Relaxed surfaces of Sb8Te9 (R-3m)

Miller indices refer to the conventional cell with roughly a = 4.3 Å, c = 102.7 Å. A slab's termination, or an adsorbate's site, needn't be the most stable one. Unless it was free, the lattice is the bulk crystal's, which may come from another functional.

A (10-11) slab (40 Sb and 45 Te atoms), relaxed in r2SCAN+D4:
85
Lattice="4.2949 0 0 -2.1475 34.9123 0 0 0 36.1074" pbc="T T F"
Te 0 28.712 7.493
Te 0 4.005 8.168
Sb 2.147 27.086 8.449
Te 2.147 14.277 8.616
Sb 2.147 2.411 9.183
Te 0 24.619 9.719
Sb 0 12.768 9.761
Sb 0 19.041 10.317
Te 0 0.026 10.594
Sb 2.147 22.895 11.03
Te 2.147 28.258 11.048
Te 2.147 10.397 11.19
Sb 2.147 17.399 11.35
Te 2.147 3.705 11.728
Sb 0 33.214 12.013
Sb 0 26.453 12.134
Te 0 14.109 12.301
Te 0 21.049 12.391
Sb 0 8.528 12.583
Sb 0 1.943 12.853
Te 2.147 31.414 13.32
Sb 2.147 12.287 13.355
Te 2.147 24.475 13.431
Sb 2.147 18.669 13.934
Te 2.147 6.933 13.978
Te 2.147 0.023 14.29
Te 0 28.233 14.682
Te 0 10.434 14.853
Sb 0 17.031 15.007
Sb 0 22.671 15.118
Te 0 3.833 15.407
Sb 2.147 33.017 15.702
Te 2.147 14.271 15.987
Sb 2.147 26.664 16.019
Sb 2.147 8.661 16.357
Te 2.147 21.093 16.369
Sb 2.147 2.29 16.763
Te 0 31.39 17.017
Sb 0 12.643 17.183
Te 0 24.687 17.401
Sb 0 18.502 17.487
Te 0 7.06 17.743
Te 0 0.264 18.054
Te 2.147 28.381 18.364
Sb 2.147 16.938 18.621
Te 2.147 10.753 18.706
Sb 2.147 22.798 18.924
Te 2.147 4.05 19.09
Sb 0 33.15 19.345
Te 0 14.348 19.738
Sb 0 26.779 19.751
Sb 0 8.777 20.088
Te 0 21.17 20.12
Sb 0 2.424 20.405
Te 2.147 31.608 20.7
Sb 2.147 12.77 20.989
Sb 2.147 18.409 21.101
Te 2.147 25.006 21.255
Te 2.147 7.208 21.426
Te 2.147 0.505 21.818
Te 0 28.508 22.129
Sb 0 16.772 22.173
Te 0 10.966 22.676
Te 0 4.027 22.788
Sb 0 23.153 22.753
Sb 2.147 33.497 23.255
Sb 2.148 26.913 23.524
Te 2.147 14.392 23.716
Te 2.147 21.331 23.806
Sb 2.147 8.987 23.974
Sb 2.147 2.226 24.095
Te 0 31.736 24.379
Sb 0 18.042 24.757
Te 0 25.044 24.917
Te 0 7.182 25.059
Sb 0 12.545 25.078
Te 0 0.503 25.514
Sb 2.147 16.399 25.79
Sb 2.148 22.672 26.346
Te 2.147 10.821 26.388
Sb 0 33.029 26.924
Te 0 21.164 27.491
Sb 0 8.355 27.659
Te 2.147 31.436 27.939
Te 2.147 6.728 28.614

A (01-15) slab (40 Sb and 45 Te atoms), relaxed in r2SCAN+D4:
85
Lattice="4.2949 0 0 2.1475 35.4367 0 0 0 33.7872" pbc="T T F"
Te 2.147 12.867 7.038
Te 2.148 2.31 7.843
Sb 4.295 11.178 7.895
Te 4.295 27.073 8.354
Sb 4.295 0.625 8.713
Te 2.147 8.575 8.835
Sb 2.147 25.391 9.213
Sb 4.295 17.125 9.484
Te 4.295 33.481 9.544
Sb 4.295 6.479 9.847
Te 4.295 22.768 9.955
Sb 2.147 15.338 10.219
Te 4.295 12.018 10.645
Sb 2.148 31.495 10.586
Te 2.147 4.649 10.916
Sb 2.148 20.829 10.931
Sb 2.147 10.02 11.324
Te 4.295 1.425 11.483
Te 4.295 29.451 11.485
Te 4.295 18.743 11.911
Te 2.148 26.13 11.989
Sb 4.295 34.884 12.169
Te 4.295 7.934 12.448
Sb 4.295 24.131 12.677
Sb 2.148 16.168 12.993
Te 2.147 32.707 13.165
Sb 2.147 5.902 13.573
Te 2.147 21.94 13.574
Sb 4.295 14.38 13.78
Sb 4.295 30.537 14.139
Te 2.147 11.456 14.258
Te 4.295 4.07 14.635
Sb 4.295 19.839 14.859
Te 2.147 0.758 15.042
Sb 4.295 9.634 15.134
Te 2.147 28.682 15.11
Te 4.295 25.371 15.518
Te 2.147 18.062 15.783
Sb 2.147 34.408 16.052
Te 2.147 7.52 16.263
Sb 4.295 15.345 16.495
Sb 2.147 23.584 16.548
Te 4.295 32.183 16.894
Sb 4.295 5.346 17.239
Sb 2.147 13.585 17.292
Te 4.295 21.41 17.524
Sb 2.147 29.959 17.735
Te 4.295 10.868 18.004
Te 2.147 3.559 18.269
Te 4.295 0.248 18.677
Sb 2.147 19.296 18.654
Te 4.295 28.172 18.745
Sb 2.147 9.091 18.928
Te 2.147 24.86 19.152
Te 4.295 17.474 19.529
Sb 4.295 33.829 19.648
Sb 2.147 14.55 20.007
Te 4.295 6.99 20.213
Sb 4.295 23.028 20.214
Te 2.147 31.66 20.622
Sb 4.295 12.762 20.795
Sb 2.147 4.799 21.11
Te 2.148 20.996 21.339
Sb 4.295 29.483 21.618
Te 4.295 2.8 21.798
Te 2.147 10.187 21.877
Te 2.147 27.505 22.304
Te 4.295 34.915 22.302
Sb 4.295 18.91 22.464
Sb 4.295 8.101 22.857
Te 4.295 24.281 22.871
Te 2.148 16.912 23.143
Sb 2.147 32.872 23.201
Sb 4.295 13.592 23.569
Te 2.147 6.162 23.832
Sb 2.147 22.451 23.94
Te 4.295 30.886 24.243
Sb 2.148 11.805 24.303
Sb 4.295 3.539 24.575
Te 4.295 20.355 24.952
Sb 2.147 28.305 25.074
Te 2.148 1.857 25.434
Sb 2.148 17.752 25.892
Te 4.295 26.62 25.944
Te 4.295 16.063 26.75

A (01-15) slab (40 Sb and 45 Te atoms), relaxed in r2SCAN+D4:
85
Lattice="4.2949 0 0 2.1475 35.4367 0 0 0 33.7872" pbc="T T F"
Te 2.147 12.806 6.971
Sb 4.295 11.124 7.839
Te 2.148 2.366 7.877
Te 4.295 27.095 8.341
Sb 4.295 0.665 8.729
Te 2.147 8.533 8.821
Sb 2.147 25.409 9.195
Sb 4.295 17.159 9.499
Te 4.295 33.509 9.548
Sb 4.295 6.461 9.853
Te 4.295 22.787 9.948
Sb 2.147 15.358 10.224
Te 4.295 11.993 10.578
Sb 2.148 31.506 10.585
Sb 2.148 20.836 10.915
Te 2.147 4.63 10.952
Sb 2.147 10.012 11.297
Te 4.295 1.436 11.504
Te 4.295 29.473 11.475
Te 4.295 18.768 11.897
Te 2.148 26.139 11.974
Sb 4.295 34.889 12.174
Te 4.295 7.922 12.428
Sb 4.295 24.137 12.661
Sb 2.148 16.144 12.997
Te 2.147 32.716 13.166
Sb 2.147 5.897 13.581
Te 2.147 21.948 13.562
Sb 4.295 14.338 13.763
Sb 4.295 30.545 14.141
Te 2.147 11.477 14.239
Te 4.295 4.074 14.653
Sb 4.295 19.854 14.89
Te 2.147 0.767 15.053
Sb 4.295 9.656 15.124
Te 2.147 28.687 15.099
Te 4.295 25.383 15.514
Te 2.147 18.071 15.827
Sb 2.147 34.415 16.055
Te 2.147 7.531 16.291
Sb 4.295 15.336 16.472
Sb 2.147 23.59 16.521
Te 4.295 32.183 16.894
Sb 4.295 5.34 17.266
Sb 2.147 13.594 17.315
Te 4.295 21.399 17.497
Sb 2.147 29.951 17.733
Te 4.295 10.859 17.96
Te 2.147 3.547 18.273
Te 4.295 0.243 18.689
Sb 2.147 19.274 18.663
Te 4.295 28.163 18.734
Sb 2.147 9.076 18.897
Te 2.147 24.856 19.135
Te 4.295 17.453 19.548
Sb 4.295 33.822 19.646
Sb 2.147 14.592 20.024
Te 4.295 6.982 20.226
Sb 4.295 23.033 20.206
Te 2.147 31.651 20.621
Sb 4.295 12.786 20.79
Sb 2.147 4.793 21.126
Te 2.148 21.008 21.36
Sb 4.295 29.478 21.613
Te 4.295 2.791 21.813
Te 2.147 10.162 21.89
Te 2.147 27.494 22.283
Te 4.295 34.893 22.312
Sb 4.295 18.918 22.49
Te 4.295 24.3 22.835
Sb 4.295 8.094 22.872
Te 2.148 16.937 23.209
Sb 2.147 32.86 23.202
Sb 4.295 13.572 23.563
Te 2.147 6.143 23.839
Sb 2.147 22.469 23.934
Te 4.295 30.858 24.24
Sb 2.148 11.771 24.289
Sb 4.295 3.521 24.592
Te 4.295 20.397 24.966
Sb 2.147 28.265 25.058
Te 2.148 1.835 25.446
Sb 2.148 17.806 25.948
Te 4.295 26.564 25.91
Te 4.295 16.124 26.817

A (1 1 -2 30) slab (48 Sb and 54 Te atoms), relaxed in r2SCAN+D4 with the first 40 atoms held:
102
Lattice="7.439 0 0 2.4797 40.9694 0 0 0 25.1338" pbc="T T F"
Sb 4.959 16.775 10.618
Sb 3.72 28.971 10.559
Sb 6.199 4.584 10.679
Sb 2.48 33.456 10.798
Sb 4.959 9.068 10.917
Sb 3.72 21.264 10.859
Sb 8.679 38.29 11.251
Te 2.48 26.411 11.505
Te 4.959 2.01 11.616
Te 3.72 14.209 11.56
Te 8.679 30.656 11.596
Te 3.72 6.258 11.709
Te 2.48 18.457 11.653
Te 8.679 22.705 11.745
Te 7.439 34.904 11.689
Te 2.48 10.503 11.8
Sb 6.199 39.593 12.054
Sb 1.24 15.65 12.446
Sb 7.439 27.846 12.388
Sb 2.48 3.458 12.507
Sb 6.199 32.33 12.626
Sb 1.24 7.943 12.746
Sb 7.439 20.139 12.688
Sb 4.959 37.164 13.08
Te 6.199 25.285 13.334
Te 1.24 0.884 13.445
Te 7.439 13.084 13.389
Te 4.959 29.531 13.425
Te 7.439 5.132 13.538
Te 6.199 17.331 13.481
Te 3.72 33.778 13.518
Te 6.199 9.377 13.629
Te 4.959 21.579 13.574
Sb 2.48 38.468 13.882
Sb 3.72 26.72 14.217
Sb 6.199 2.333 14.336
Sb 4.959 14.524 14.275
Sb 3.72 19.013 14.516
Sb 2.48 31.205 14.455
Sb 4.959 6.817 14.575
Sb 2.422 35.986 7.514
Sb 4.808 11.492 7.649
Sb 3.569 23.669 7.574
Sb 8.555 40.107 7.715
Te 8.778 33.414 7.827
Te 2.62 21.048 7.916
Te 3.873 8.868 7.979
Te 2.54 28.777 7.952
Te 7.469 37.437 7.989
Te 5.032 4.378 8.073
Te 3.779 16.552 8.062
Te 8.618 24.973 8.18
Te 2.398 12.761 8.27
Sb 3.785 0.67 8.409
Sb 7.63 29.972 8.83
Sb 2.671 5.568 8.963
Sb 1.406 17.792 8.999
Sb 7.584 22.443 9.101
Sb 6.251 34.516 9.11
Sb 1.379 10.219 9.164
Te 6.146 27.629 9.498
Sb 4.924 39.407 9.473
Te 7.387 15.397 9.578
Te 1.245 3.177 9.737
Te 5.01 31.978 9.783
Te 6.213 19.64 10.027
Te 7.443 7.417 10.089
Te 4.948 23.871 10.09
Te 3.681 36.086 10.105
Te 6.19 11.671 10.17
Sb 9.888 40.67 10.224
Sb 8.709 36.088 14.909
Te 3.731 11.917 15.044
Te 2.489 24.117 14.964
Te 8.674 28.371 15.045
Te 7.477 40.672 15.029
Te 2.466 16.149 15.107
Te 3.669 3.811 15.351
Te 7.434 32.612 15.397
Te 2.533 8.16 15.636
Te 1.292 20.391 15.555
Sb 6.235 37.351 15.661
Sb 2.428 1.272 16.023
Sb 1.095 13.346 16.033
Sb 7.299 25.569 15.97
Sb 7.272 17.997 16.134
Sb 6.008 30.221 16.171
Sb 1.049 5.817 16.304
Sb 4.894 35.118 16.725
Te 6.281 23.028 16.864
Te 7.5 10.815 16.954
Te 4.9 19.236 17.072
Te 3.646 31.41 17.061
Te 3.689 39.321 17.145
Te 6.139 7.011 17.181
Te 6.059 14.74 17.218
Te 4.806 26.921 17.155
Te 7.34 2.375 17.306
Sb 2.604 36.651 17.419
Sb 3.871 24.297 17.485
Sb 5.11 12.12 17.56
Sb 8.736 40.772 17.62

A (1 2 -3 14) slab (64 Sb and 72 Te atoms), relaxed in r2SCAN+D4 with the first 51 atoms held:
136
Lattice="11.3633 0 0 0 35.5017 0 0 0 25.4325" pbc="T T F"
Sb 0 8.476 10.655
Sb 4.87 4.426 10.847
Te 2.435 6.457 10.752
Te 9.74 35.121 10.897
Te 7.305 2.684 10.997
Sb 0.812 33.372 11.045
Te 3.247 31.345 11.141
Sb 5.682 29.318 11.236
Te 10.552 24.504 11.285
Sb 1.623 22.762 11.434
Te 8.117 27.569 11.384
Te 4.058 20.731 11.529
Sb 6.493 18.713 11.626
Sb 0 14.26 11.743
Te 8.928 16.955 11.773
Te 4.87 9.974 11.89
Sb 2.435 12.669 11.92
Sb 7.305 8.216 12.037
Te 9.74 6.198 12.134
Sb 0.812 4.167 12.229
Te 5.682 34.861 12.279
Te 3.247 2.424 12.378
Sb 8.117 33.112 12.427
Te 10.552 31.085 12.522
Sb 1.623 29.058 12.618
Te 6.493 24.244 12.667
Sb 8.928 22.502 12.816
Te 4.058 27.309 12.766
Te 0 20.471 12.911
Sb 2.435 18.453 13.008
Sb 7.305 14 13.124
Te 4.87 16.695 13.154
Te 0.812 9.714 13.272
Sb 9.74 12.409 13.302
Sb 3.247 7.956 13.418
Te 5.682 5.938 13.516
Sb 8.117 3.907 13.611
Te 1.623 34.602 13.66
Te 10.552 2.165 13.76
Sb 4.058 32.853 13.808
Te 6.493 30.825 13.904
Te 2.435 23.985 14.048
Sb 8.928 28.798 14
Te 0 27.049 14.148
Sb 4.87 22.242 14.197
Te 7.305 20.211 14.292
Sb 9.74 18.193 14.39
Sb 3.247 13.74 14.506
Te 0.812 16.435 14.536
Te 8.117 9.454 14.654
Sb 5.682 12.149 14.684
Te 4.872 21.693 7.333
Te 11.197 25.439 7.26
Te 9.818 17.863 7.546
Sb 2.161 23.753 7.484
Sb 7.397 19.484 7.562
Te 5.653 10.826 7.72
Sb 0.874 15.183 7.981
Te 10.635 7.155 8.137
Sb 7.972 9.133 8.075
Sb 2.935 13.209 8.084
Te 6.39 0.264 8.217
Sb 1.782 4.912 8.208
Te 4.179 3.402 8.318
Te 0.06 32.009 8.443
Sb 8.704 34.053 8.448
Te 0.836 21.499 8.486
Te 7.22 25.129 8.512
Sb 9.617 23.627 8.685
Te 4.988 28.335 8.696
Sb 2.576 29.883 8.748
Te 5.666 17.672 8.771
Sb 3.408 19.788 8.778
Te 1.58 10.729 8.973
Te 6.553 6.988 9.2
Sb 3.997 9.149 9.223
Sb 10.388 13.38 9.207
Sb 8.133 15.156 9.306
Te 7.35 31.798 9.442
Sb 9.093 5.13 9.477
Te 0.076 3.136 9.575
Te 2.313 35.415 9.595
Sb 4.74 34.017 9.659
Sb 5.73 23.094 9.854
Te 3.234 24.797 9.948
Sb 9.844 30.145 9.861
Sb 10.617 18.677 10.072
Te 8.093 20.847 10.056
Te 0.89 27.984 10.059
Te 1.64 17.013 10.172
Sb 4.072 14.47 10.373
Sb 6.59 13.038 10.501
Te 8.929 10.253 10.579
Sb 10.549 7.894 14.925
Te 8.849 34.389 14.92
Te 1.65 5.796 14.975
Te 6.482 1.891 15.117
Sb 3.967 3.593 15.174
Sb 11.274 32.896 15.218
Te 9.657 23.574 15.413
Te 2.43 30.638 15.36
Sb 0.63 21.588 15.54
Te 7.334 26.752 15.523
Sb 4.821 28.442 15.584
Sb 1.655 11.597 15.678
Te 3.176 19.686 15.685
Sb 10.712 13.294 15.849
Sb 5.768 17.493 15.823
Te 8.175 15.931 16.068
Sb 6.333 6.87 16.242
Te 4.047 9.016 16.209
Sb 0.101 3.027 16.367
Te 4.809 33.927 16.434
Te 2.496 1.526 16.508
Te 8.889 5.196 16.565
Sb 7.162 31.733 16.595
Sb 7.977 21.799 16.843
Te 5.554 23.236 16.752
Sb 0.918 27.91 16.764
Te 10.481 19.529 16.9
Te 3.314 26.415 16.928
Te 9.695 30.085 16.94
Sb 8.871 11.441 16.974
Sb 6.855 13.421 16.955
Sb 1.768 17.607 16.997
Te 4.083 15.866 17.336
Te 11.275 8.814 17.446
Sb 2.343 7.216 17.473
Sb 7.534 2.958 17.575
Te 4.841 5 17.71
Sb 3.029 32.123 17.715
Te 9.844 1.246 17.796
Te 0.692 33.794 17.756
Sb 8.364 27.834 17.973
Te 5.63 29.918 18.079
Te 10.68 26.143 18.22

A (12-38) slab (64 Sb and 72 Te atoms), relaxed in r2SCAN+D4 with the first 57 atoms held:
136
Lattice="11.3633 0 0 3.2467 35.0911 0 0 0 26.8932" pbc="T T F"
Sb 8.928 16.754 11.199
Te 12.987 29.844 11.191
Te 4.058 26.781 11.333
Te 4.87 5.156 11.366
Te 7.305 2.093 11.509
Sb 11.363 15.183 11.501
Sb 6.493 25.056 11.619
Te 2.435 12.493 11.683
Sb 9.74 0.361 11.794
Te 8.928 23.039 11.874
Sb 4.87 10.753 11.968
Te 4.058 33.439 12.049
Sb 11.363 21.034 12.13
Te 7.305 8.748 12.224
Sb 6.493 31.426 12.304
Te 2.435 19.293 12.414
Sb 9.74 6.731 12.478
Sb 4.87 16.604 12.596
Te 8.928 29.694 12.589
Te 11.363 26.631 12.731
Te 0.812 5.006 12.764
Te 3.247 1.943 12.906
Sb 7.305 15.033 12.899
Sb 2.435 24.906 13.017
Te 9.74 12.343 13.081
Sb 5.682 0.211 13.192
Te 4.87 22.888 13.272
Sb 12.175 10.603 13.366
Te 11.363 33.289 13.447
Sb 7.305 20.884 13.528
Te 3.247 8.598 13.621
Sb 13.798 31.275 13.702
Te 9.74 19.143 13.812
Sb 5.682 6.581 13.876
Sb 12.175 16.454 13.994
Te 4.87 29.544 13.987
Te 7.305 26.481 14.129
Te 8.117 4.856 14.162
Te 10.552 1.793 14.304
Sb 3.247 14.882 14.297
Sb 9.74 24.756 14.415
Te 5.682 12.193 14.479
Sb 1.623 0.061 14.589
Te 12.175 22.738 14.669
Sb 8.117 10.452 14.763
Te 7.305 33.139 14.844
Sb 3.247 20.734 14.925
Te 10.552 8.448 15.019
Sb 9.74 31.125 15.099
Te 5.682 18.993 15.21
Sb 1.623 6.431 15.274
Sb 8.117 16.304 15.392
Te 12.175 29.393 15.385
Te 3.247 26.33 15.527
Te 4.058 4.706 15.56
Te 6.493 1.643 15.702
Sb 10.552 14.732 15.695
Te 4.69 27.397 7.243
Te 9.726 23.678 7.615
Sb 7.017 25.759 7.609
Sb 12.265 21.514 8.012
Te 3.291 19.862 8.117
Te 12.067 27.171 8.507
Te 3.964 2.476 8.774
Sb 5.716 17.235 8.77
Te 5.703 23.597 8.816
Sb 3.123 25.706 8.823
Te 10.546 12.829 8.85
Sb 7.805 15.304 9.012
Sb 6.29 0.783 9.178
Sb 8.29 21.882 9.215
Sb 1.495 11.107 9.329
Te 12.233 33.859 9.317
Te 10.544 19.797 9.355
Te 4.136 9.202 9.584
Sb 3.358 31.687 9.83
Sb 6.572 6.875 9.855
Te 5.772 30.155 9.905
Te 9.037 5.522 10.025
Sb 10.591 25.269 10.023
Te 8.109 26.995 9.981
Te 6.453 12.908 10.119
Te 11.253 2.307 10.22
Sb 3.889 15.503 10.151
Sb 12.954 17.21 10.164
Sb 2.313 0.881 10.37
Te 12.96 23.06 10.419
Te 8.162 33.743 10.414
Sb 8.848 11.344 10.483
Sb 4.099 20.872 10.564
Te 11.436 9.154 10.81
Te 6.489 19.227 10.791
Sb 10.676 32.085 10.893
Sb 2.618 7.241 11.106
Sb 5.513 24.261 15.771
Sb 8.897 0.184 16.016
Te 1.622 12.256 16.096
Te 8.048 22.334 16.068
Sb 4.011 10.611 16.323
Te 3.271 33.032 16.287
Sb 10.638 20.14 16.409
Te 6.515 8.424 16.478
Sb 6.527 14.273 16.731
Sb 4.227 15.979 16.745
Sb 5.648 30.894 16.71
Te 13.026 18.57 16.771
Te 10.449 26.005 16.839
Te 8.141 29.188 16.773
Te 11.387 4.517 16.907
Sb 8.882 6.219 16.873
Sb 12.907 24.63 17.044
Te 2.377 1.352 17.076
Te 3.982 22.293 17.299
Sb 7.988 34.256 17.444
Te 8.937 11.698 17.519
Sb 6.618 20.387 17.56
Sb 11.204 9.597 17.686
Sb 11.671 16.178 17.886
Sb 13.103 30.441 17.917
Te 10.511 32.621 17.922
Te 8.931 18.665 18.043
Sb 4.986 5.789 18.079
Te 2.413 7.918 18.117
Sb 2.399 14.249 18.123
Te 4.152 28.984 18.218
Te 7.388 4.307 18.381
Te 9.655 1.256 18.494
Sb 3.887 34.713 18.527
Te 4.824 11.631 18.766
Sb 7.217 9.988 18.873
Sb 9.182 30.455 19.13
Te 6.459 32.545 19.075
Sb 1.09 5.745 19.292
Te 9.742 7.809 19.274
Te 11.496 28.794 19.496
Te 3.421 4.102 19.668

A (1 2 -3 14) slab (64 Sb and 72 Te atoms), relaxed in r2SCAN+D4 with the first 51 atoms held:
136
Lattice="11.3633 0 0 0 35.5017 0 0 0 25.363" pbc="T T F"
Te 6.493 5.542 10.539
Te 2.435 34.203 10.683
Te 9.74 27.362 10.827
Sb 4.87 32.176 10.779
Te 7.305 30.427 10.927
Sb 0.812 25.62 10.976
Te 3.247 23.589 11.071
Sb 5.682 21.57 11.169
Sb 10.552 17.117 11.285
Te 8.117 19.813 11.315
Te 4.058 12.831 11.433
Sb 1.623 15.527 11.463
Sb 6.493 11.074 11.579
Te 8.928 9.055 11.676
Te 4.87 2.217 11.821
Sb 0 7.024 11.771
Te 2.435 5.282 11.92
Sb 7.305 0.468 11.969
Te 9.74 33.943 12.065
Te 5.682 27.102 12.209
Sb 0.812 31.916 12.16
Te 3.247 30.167 12.308
Sb 8.117 25.36 12.358
Te 10.552 23.329 12.453
Sb 1.623 21.31 12.55
Sb 6.493 16.857 12.667
Te 4.058 19.553 12.696
Te 0 12.572 12.814
Sb 8.928 15.267 12.844
Sb 2.435 10.814 12.961
Te 4.87 8.796 13.058
Te 0.812 1.958 13.203
Sb 7.305 6.765 13.153
Te 9.74 5.022 13.302
Sb 3.247 0.209 13.351
Te 5.682 33.683 13.446
Sb 8.117 31.656 13.542
Te 1.623 26.842 13.59
Sb 4.058 25.1 13.74
Te 10.552 29.907 13.69
Te 6.493 23.069 13.834
Sb 8.928 21.051 13.932
Sb 2.435 16.598 14.048
Te 0 19.293 14.078
Te 7.305 12.312 14.196
Sb 4.87 15.007 14.226
Sb 9.74 10.554 14.342
Te 0.812 8.536 14.44
Sb 3.247 6.505 14.534
Te 8.117 1.698 14.584
Sb 10.552 35.451 14.732
Te 4.804 13.722 7.279
Sb 0.051 18.183 7.536
Te 9.773 9.939 7.554
Sb 7.075 11.984 7.617
Sb 2.155 16.313 7.631
Te 5.573 3.129 7.734
Te 3.298 6.074 7.78
Sb 0.926 7.686 7.757
Te 10.59 34.863 7.925
Sb 7.889 1.433 8.004
Te 6.374 27.998 8.148
Sb 1.789 32.733 8.249
Te 4.17 31.159 8.256
Te 0.043 24.268 8.364
Sb 8.69 26.319 8.374
Te 0.785 13.703 8.517
Sb 2.491 21.9 8.496
Te 4.929 20.542 8.584
Sb 9.581 16.335 8.729
Te 5.691 9.836 8.79
Sb 3.12 12.07 8.755
Sb 7.315 18.06 8.902
Te 1.547 2.855 9.023
Sb 8.229 7.936 8.985
Te 6.533 34.689 9.013
Te 10.534 5.935 9.087
Sb 3.951 1.377 9.197
Te 7.329 24.042 9.368
Sb 9.05 32.991 9.402
Te 0.069 30.88 9.519
Sb 4.735 26.243 9.612
Te 2.321 27.672 9.555
Sb 9.805 22.445 9.729
Te 0.781 20.046 9.837
Sb 10.621 11.296 9.895
Sb 5.735 15.954 10.031
Sb 3.257 17.477 10.014
Te 8.118 13.078 10.063
Te 1.583 9.252 10.162
Sb 4.055 7.018 10.3
Sb 0.058 0.831 10.389
Te 8.908 2.522 10.453
Te 5.704 4.697 14.608
Te 8.843 26.603 14.866
Te 1.669 33.439 14.88
Te 6.508 29.593 15.06
Sb 4.01 31.287 15.131
Sb 0.801 14.401 15.152
Sb 11.282 25.129 15.15
Te 2.426 22.803 15.267
Sb 9.894 16.162 15.367
Te 7.291 18.823 15.422
Te 3.179 11.814 15.648
Sb 4.764 20.776 15.565
Sb 5.537 9.67 15.768
Te 1.753 4.435 15.944
Sb 10.701 5.867 15.898
Te 4.02 1.257 16.004
Te 8.078 8.029 16.05
Sb 6.369 34.633 16.113
Sb 0.109 30.73 16.311
Sb 8.079 14.253 16.49
Te 2.518 29.253 16.482
Te 8.895 32.92 16.495
Sb 6.033 16.182 16.552
Sb 7.077 24.113 16.64
Te 4.842 26.088 16.563
Sb 0.886 20.166 16.724
Te 9.589 22.157 16.762
Te 10.443 11.535 16.905
Te 3.309 18.724 16.945
Sb 1.488 10.041 17.003
Sb 6.746 5.747 17.072
Te 4.031 7.799 17.177
Te 11.258 0.968 17.254
Te 9.074 4.091 17.345
Sb 2.291 34.92 17.287
Sb 7.537 30.676 17.503
Te 4.844 32.755 17.597
Te 0.69 25.965 17.709
Te 9.843 28.952 17.733
Sb 3.018 24.315 17.753
Sb 8.339 19.925 17.92
Te 5.628 22.107 18.015
Te 10.713 18.345 18.204

A (12-38) slab (64 Sb and 72 Te atoms), relaxed in r2SCAN+D4 with the first 51 atoms held:
136
Lattice="11.3633 0 0 3.2467 35.0911 0 0 0 25.6301" pbc="T T F"
Sb 4.058 21.184 10.732
Te 11.363 8.899 10.826
Sb 10.552 31.576 10.906
Te 6.493 19.444 11.016
Sb 2.435 6.881 11.08
Sb 8.928 16.754 11.199
Te 12.987 29.844 11.191
Te 4.058 26.781 11.333
Te 4.87 5.156 11.366
Te 7.305 2.093 11.509
Sb 11.363 15.183 11.501
Sb 6.493 25.056 11.619
Te 2.435 12.493 11.683
Sb 9.74 0.361 11.794
Te 8.928 23.039 11.874
Sb 4.87 10.753 11.968
Te 4.058 33.439 12.049
Sb 11.363 21.034 12.13
Te 7.305 8.748 12.224
Sb 6.493 31.426 12.304
Te 2.435 19.293 12.414
Sb 9.74 6.731 12.478
Sb 4.87 16.604 12.596
Te 8.928 29.694 12.589
Te 11.363 26.631 12.731
Te 0.812 5.006 12.764
Te 3.247 1.943 12.906
Sb 7.305 15.033 12.899
Sb 2.435 24.906 13.017
Te 9.74 12.343 13.081
Sb 5.682 0.211 13.192
Te 4.87 22.888 13.272
Sb 12.175 10.603 13.366
Te 11.363 33.289 13.447
Sb 7.305 20.884 13.528
Te 3.247 8.598 13.621
Sb 13.798 31.275 13.702
Te 9.74 19.143 13.812
Sb 5.682 6.581 13.876
Sb 12.175 16.454 13.994
Te 4.87 29.544 13.987
Te 7.305 26.481 14.129
Te 8.117 4.856 14.162
Te 10.552 1.793 14.304
Sb 3.247 14.882 14.297
Sb 9.74 24.756 14.415
Te 5.682 12.193 14.479
Sb 1.623 0.061 14.589
Te 12.175 22.738 14.669
Sb 8.117 10.452 14.763
Te 7.305 33.139 14.844
Te 4.702 27.372 7.228
Te 7.986 2.741 7.423
Te 3.12 13.092 7.509
Te 9.737 23.68 7.621
Sb 7.03 25.718 7.615
Sb 10.302 1.045 7.772
Te 4.873 34.061 7.824
Sb 5.511 11.539 7.877
Te 8.14 9.418 7.978
Sb 12.298 21.445 8.021
Te 3.374 19.967 8.272
Sb 7.455 31.901 8.345
Sb 10.717 7.153 8.408
Te 9.865 30.387 8.446
Te 12.096 27.212 8.513
Te 1.784 5.751 8.59
Te 3.976 2.562 8.702
Te 10.51 12.818 8.743
Te 5.699 23.537 8.797
Sb 3.117 25.708 8.813
Sb 5.707 17.29 8.856
Te 12.205 33.954 8.942
Sb 6.367 1.069 8.964
Sb 7.745 15.366 8.987
Te 4.215 9.367 9.108
Sb 1.563 11.402 9.117
Sb 8.283 21.883 9.231
Te 10.553 19.765 9.407
Sb 3.352 32.308 9.466
Sb 6.639 7.596 9.593
Te 5.724 30.155 9.819
Te 9.025 5.519 9.992
Sb 10.565 25.307 9.994
Te 8.088 26.998 9.963
Te 11.312 2.327 10.124
Sb 3.889 15.513 10.132
Sb 2.427 0.644 10.163
Sb 1.624 17.299 10.224
Sb 9.025 10.944 10.306
Te 6.513 12.86 10.313
Te 12.926 23.081 10.403
Te 8.049 33.568 10.573
Te 5.666 18.985 15.194
Sb 3.179 20.735 15.241
Te 10.722 8.688 15.27
Sb 9.732 30.998 15.326
Te 12.217 29.319 15.37
Sb 1.639 6.357 15.522
Sb 8.049 16.19 15.468
Te 3.183 26.175 15.52
Te 4.097 4.653 15.565
Sb 10.525 14.681 15.622
Te 6.418 1.459 15.677
Sb 5.586 24.209 15.801
Te 1.691 12.144 15.998
Sb 12.07 34.42 16.03
Sb 4.027 9.711 16.272
Te 8.075 22.36 16.297
Sb 10.65 20.139 16.417
Sb 5.799 30.591 16.531
Te 3.205 32.787 16.559
Sb 9.076 5.921 16.685
Te 6.479 8.124 16.776
Sb 6.508 14.219 16.826
Sb 4.176 15.854 16.798
Te 12.986 18.53 16.82
Te 8.188 29.1 16.809
Te 10.419 25.961 16.871
Te 11.457 4.447 16.999
Te 2.302 1.239 17.054
Sb 12.849 24.531 17.065
Sb 7.936 34.772 17.115
Te 8.798 11.725 17.24
Te 4.007 22.316 17.421
Sb 11.304 10.416 17.506
Sb 6.681 20.275 17.56
Sb 13.228 30.602 17.728
Te 10.529 32.678 17.663
Sb 5.123 5.919 17.922
Te 2.462 8 17.877
Sb 11.586 16.007 17.899
Te 8.959 18.566 17.996
Te 4.188 28.943 18.107
Sb 2.326 14.106 18.159
Te 7.473 4.289 18.272
